Relaxed structures: Fd-3m LiZn(111) on Fm-3m CdF2(111)

3 cells of LiZn(111) on 4 of CdF2(111), with [11-2] along [10-1]; the film is strained by +2.2% and +2.2% in the plane and −0.4% along its normal. The learned potential PET-MAD placed the film on the substrate, for up to three pairs of terminations. DFT then relaxed up to 6 Å on each side of the interface, with the rest of the substrate held and the rest of the film rigid, and the same atoms of each slab alone.

The interface (24 Cd, 48 F, 24 Li and 24 Zn atoms), relaxed in r2SCAN+rVV10:
120
Lattice="7.6063 0 0 -3.8031 6.5872 0 0 0 46.08" pbc="T T F"
F 0.002 0.004 6.935
F 3.805 0.004 6.935
F -1.9 3.297 6.935
F 1.903 3.297 6.935
Cd 1.905 1.1 7.713
Cd 5.708 1.1 7.713
Cd 0.004 4.394 7.713
Cd 3.807 4.394 7.713
F 0.002 2.197 8.509
F 3.805 2.197 8.509
F -1.899 5.491 8.509
F 1.904 5.491 8.509
F 1.903 1.099 10.052
F 5.706 1.099 10.052
F 0.001 4.393 10.052
F 3.804 4.393 10.052
Cd 0.001 2.196 10.815
Cd 3.804 2.196 10.815
Cd -1.901 5.489 10.815
Cd 1.902 5.489 10.815
F 0 0 11.598
F 3.803 0 11.598
F -1.902 3.293 11.598
F 1.901 3.293 11.598
F 0 2.196 13.136
F 3.803 2.196 13.136
F -1.902 5.489 13.136
F 1.902 5.489 13.136
Cd 0 0 13.913
Cd 3.803 0 13.913
Cd -1.902 3.294 13.913
Cd 1.902 3.294 13.913
F 1.902 1.098 14.689
F 5.705 1.098 14.689
F 0 4.391 14.689
F 3.803 4.391 14.689
F 0 0 16.242
F 3.803 0 16.242
F -1.902 3.294 16.242
F 1.902 3.294 16.242
Cd 1.902 1.098 17.018
Cd 5.705 1.098 17.018
Cd 0 4.391 17.018
Cd 3.803 4.391 17.018
F 0 2.196 17.794
F 3.803 2.196 17.794
F -1.902 5.489 17.794
F 1.902 5.489 17.794
F 1.928 1.127 19.349
F -0.002 4.417 19.339
F 5.662 1.129 19.366
F 3.799 4.368 19.357
Cd -0.011 2.181 20.122
Cd 3.795 2.211 20.07
Cd -1.938 5.528 20.131
Cd 1.918 5.527 20.146
F 0 0.016 20.803
F 1.826 3.342 20.886
F -1.827 3.379 20.924
F -0.034 6.534 20.945
F 3.805 2.274 22.294
F -0.012 2.159 22.599
F 1.908 5.535 22.625
F -1.997 5.567 22.755
Cd 1.909 3.356 23.115
Cd 5.659 3.352 23.16
Cd -0.008 6.559 23.192
Cd 0.074 0.446 24.128
F -0.016 4.271 24.216
F 2.336 1.405 24.291
F 5.194 1.406 24.348
F 3.728 3.828 24.489
Li 3.763 2.085 25.253
Li -0.007 3.502 25.821
Li 3.73 5.006 25.841
Zn 6.305 0.971 26.734
Zn -1.342 5.498 27.122
Zn 2.401 3.275 27.301
Zn 1.144 1.071 27.527
Zn 5.04 3.255 27.67
Zn 1.21 5.494 27.663
Li 3.722 1.096 28.334
Li -0.049 3.286 28.515
Li 3.756 5.475 28.532
Li 6.245 1.112 29.346
Li -1.285 5.534 29.577
Li 2.554 3.316 29.692
Zn 1.189 1.123 30.287
Zn 5.076 3.319 30.299
Zn 1.248 5.524 30.302
Zn 3.777 1.128 31.162
Zn -0.026 3.323 31.162
Zn 3.777 5.519 31.162
Li 6.312 1.128 32.035
Li 2.509 3.323 32.035
Li -1.294 5.519 32.035
Li 1.242 1.128 32.909
Li 5.045 3.323 32.909
Li 1.242 5.519 32.909
Zn 3.777 1.128 33.782
Zn -0.026 3.323 33.782
Zn 3.777 5.519 33.782
Zn 6.311 1.129 34.688
Zn 2.508 3.325 34.688
Zn -1.295 5.52 34.688
Li 1.239 1.129 35.378
Li 5.043 3.325 35.378
Li 1.239 5.521 35.378
Li 3.776 1.129 36.399
Li -0.027 3.325 36.399
Li 3.776 5.521 36.399
Zn 6.31 1.129 37.406
Zn 2.507 3.325 37.406
Zn -1.296 5.521 37.406
Zn 1.239 1.129 37.859
Zn 5.042 3.325 37.859
Zn 1.239 5.52 37.859
Li 3.77 1.134 39.038
Li -0.033 3.33 39.038
Li 3.77 5.526 39.038

The strained slab of Fd-3m LiZn(111) alone (24 Li and 24 Zn atoms), relaxed in r2SCAN+rVV10:
48
Lattice="7.6063 0 0 -3.8031 6.5872 0 0 0 26.88" pbc="T T F"
Li 3.75 1.227 6.859
Li -0.054 3.423 6.859
Li 3.75 5.618 6.859
Zn 6.281 1.219 8.012
Zn 2.478 3.415 8.012
Zn -1.325 5.61 8.012
Zn 1.21 1.218 8.5
Zn 5.013 3.414 8.5
Zn 1.21 5.61 8.5
Li 3.75 1.225 9.502
Li -0.053 3.42 9.502
Li 3.75 5.616 9.502
Li 6.289 1.231 10.507
Li 2.486 3.426 10.507
Li -1.317 5.622 10.507
Zn 1.217 1.229 11.207
Zn 5.021 3.425 11.207
Zn 1.217 5.62 11.207
Zn 3.753 1.229 12.13
Zn -0.05 3.425 12.13
Zn 3.753 5.621 12.13
Li 6.289 1.229 13.003
Li 2.486 3.425 13.003
Li -1.317 5.621 13.003
Li 1.218 1.229 13.876
Li 5.021 3.425 13.876
Li 1.218 5.621 13.876
Zn 3.753 1.229 14.75
Zn -0.05 3.425 14.75
Zn 3.753 5.621 14.75
Zn 6.287 1.23 15.655
Zn 2.484 3.426 15.655
Zn -1.319 5.622 15.655
Li 1.216 1.231 16.346
Li 5.019 3.427 16.346
Li 1.216 5.622 16.346
Li 3.753 1.231 17.366
Li -0.051 3.426 17.366
Li 3.753 5.622 17.366
Zn 6.286 1.231 18.374
Zn 2.483 3.426 18.374
Zn -1.32 5.622 18.374
Zn 1.215 1.23 18.826
Zn 5.018 3.426 18.826
Zn 1.215 5.622 18.826
Li 3.746 1.236 20.005
Li -0.057 3.432 20.005
Li 3.746 5.627 20.005
